Relaxed structures from a DFT study of perovskite SrTiO3 with 1 Zn for Ti and 2 La for Sr in 8 formula units; lowest arrangement found, stress-free

They can include metastable forms, forms that only their symmetry keeps from distorting, and reference structures, such as a clean host or a free molecule. Many lattices were held, and may come from another functional. Learned potentials proposed many of the starting structures, and made any amorphous part.

A crystal, started in the perovskite structure (2 La, 24 O, 6 Sr, 7 Ti and 1 Zn atoms), loosely relaxed in PBEsol with the lattice free:
40
Lattice="7.8106 0.026 0.0026 0.0259 7.8256 -0.0029 0.0026 -0.0029 7.7718" pbc="T T T"
O 1.72 1.829 0.023
O 5.718 5.681 0.021
O 2.19 6.077 0.002
O 6.132 2.218 0.095
O 3.921 1.906 1.749
O 2.035 3.935 1.715
O 0.06 5.749 1.694
O 5.992 7.831 1.77
Ti 1.969 1.894 1.99
Ti 5.847 1.914 1.966
Ti 1.96 5.814 1.975
Ti 5.845 5.86 1.99
O 1.889 0.016 2.139
O 0.049 2.111 2.162
O 5.878 3.955 2.152
O 3.953 5.953 2.168
O 5.739 1.83 3.815
O 2.146 2.172 3.873
O 1.748 5.635 3.879
O 6.174 6.016 3.868
Sr 3.931 0.058 3.957
Sr 7.76 0.093 3.959
Sr 3.958 3.892 3.956
La 7.743 3.899 3.96
O 0.111 2.164 5.632
O 5.885 4.009 5.619
O 3.935 5.952 5.621
O 1.882 7.82 5.649
Ti 1.995 1.892 5.868
Zn 5.869 1.945 5.857
Ti 1.996 5.834 5.892
Ti 5.863 5.891 5.875
O 3.845 1.882 6.029
O 2.057 3.942 6.05
O 6.013 7.748 5.994
O 0.068 5.713 6.067
La 0.024 3.818 7.765
Sr 3.981 3.818 7.756
Sr 0.029 7.771 7.762
Sr 4.01 7.815 7.764

A crystal, started in the perovskite structure (2 La, 24 O, 6 Sr, 7 Ti and 1 Zn atoms), relaxed in PBEsol with the lattice free:
40
Lattice="7.7875 0.0073 -0.0004 0.0073 7.8268 0.0141 -0.0004 0.0141 7.8033" pbc="T T T"
La 7.724 3.806 0.015
Sr 7.739 7.804 0.028
O 6.112 1.935 0.079
O 0.021 5.671 1.689
O 3.885 1.8 1.759
O 2.122 3.946 1.811
O 5.705 3.961 1.813
O 1.752 0.024 2.035
Ti 1.927 1.894 1.981
Ti 5.798 1.903 1.953
Ti 1.919 5.809 1.983
Ti 5.785 5.842 1.967
O 0.028 2.25 2.122
O 6.037 7.835 2.064
O 3.907 6.055 2.164
O 5.719 2.158 3.805
Sr 3.911 0.074 3.918
O 2.105 2.113 3.861
Sr 3.896 3.895 3.897
O 1.713 5.738 3.881
O 6.098 5.722 3.879
La 7.72 3.817 4.028
Sr 7.743 7.801 4
O 0.082 1.878 5.603
O 3.894 5.679 5.658
O 2.122 7.832 5.744
O 5.696 7.757 5.724
Ti 1.957 1.918 5.878
Zn 5.814 1.95 5.855
Ti 1.912 5.874 5.912
Ti 5.779 5.905 5.874
O 3.806 2.156 6.011
O 1.701 3.95 5.955
O 6.146 4.017 5.972
O 0.037 6.055 6.041
Sr 3.912 0.049 7.73
O 1.704 1.919 7.805
Sr 3.907 3.913 7.76
O 2.164 5.992 7.79
O 5.664 5.991 7.809

A crystal, started in the perovskite structure (2 La, 24 O, 6 Sr, 7 Ti and 1 Zn atoms), relaxed in r2SCAN+rVV10 with the lattice free:
40
Lattice="7.7977 0.0087 -0.0026 0.0087 7.8538 0.0169 -0.0026 0.0169 7.8026" pbc="T T T"
O 1.698 1.948 0.004
O 5.659 5.913 0.012
O 6.116 2.013 0.076
O 3.888 1.846 1.737
O 0.022 5.721 1.691
O 2.084 3.959 1.862
O 5.754 3.973 1.907
O 1.793 0.023 1.999
Ti 1.936 1.904 1.971
Ti 5.804 1.917 1.952
Ti 1.927 5.843 1.973
Ti 5.795 5.876 1.964
O 6.007 7.861 1.988
O 0.026 2.198 2.146
O 3.912 6.045 2.178
O 5.703 2.07 3.808
Sr 3.921 0.069 3.939
O 2.125 2.074 3.865
Sr 3.911 3.898 3.921
O 1.697 5.799 3.888
O 6.118 5.826 3.882
Sr 7.744 0.019 3.958
La 7.729 3.86 3.987
O 0.079 1.943 5.608
O 3.896 5.772 5.636
O 5.764 7.787 5.809
O 2.057 7.859 5.785
Ti 1.96 1.934 5.869
Zn 5.821 1.96 5.854
O 1.775 3.966 5.918
O 6.077 4.029 5.891
Ti 1.924 5.898 5.897
Ti 5.793 5.929 5.866
O 3.809 2.104 6.027
O 0.035 5.997 6.08
Sr 3.916 0.036 7.746
Sr 3.912 3.908 7.772
La 7.729 3.867 7.782
O 2.178 5.974 7.796
Sr 7.745 7.873 7.795

A crystal, started in the perovskite structure (2 La, 24 O, 6 Sr, 7 Ti and 1 Zn atoms), relaxed in LDA with the lattice free:
40
Lattice="7.709 0.0054 -0.0001 0.0055 7.756 0.0211 -0.0001 0.021 7.7242" pbc="T T T"
O 1.674 1.887 0.008
O 5.582 5.893 0.019
O 6.055 1.929 0.074
O 3.84 1.782 1.727
O 0.009 5.619 1.679
O 2.087 3.901 1.813
O 5.645 3.916 1.831
Ti 1.917 1.893 1.95
Ti 5.746 1.899 1.933
Ti 1.92 5.784 1.947
Ti 5.742 5.804 1.943
O 1.733 0.014 2.017
O 5.967 7.756 2.031
O 0.019 2.21 2.118
O 3.856 5.993 2.175
O 2.098 2.086 3.832
O 5.638 2.104 3.777
Sr 3.882 0.089 3.88
Sr 3.865 3.867 3.857
O 1.669 5.689 3.862
O 6.045 5.696 3.854
La 7.647 3.797 3.969
Sr 7.666 7.749 3.955
O 0.074 1.873 5.544
O 3.845 5.646 5.594
O 5.647 7.697 5.702
O 2.082 7.76 5.701
Ti 1.938 1.917 5.809
Zn 5.757 1.938 5.797
Ti 1.905 5.831 5.827
Ti 5.734 5.854 5.808
O 1.7 3.912 5.9
O 6.057 3.975 5.897
O 3.773 2.124 5.972
O 0.026 5.978 6.018
Sr 3.88 0.058 7.643
La 7.652 3.809 7.727
Sr 3.872 3.886 7.684
O 2.15 5.933 7.729
Sr 7.663 7.764 7.744
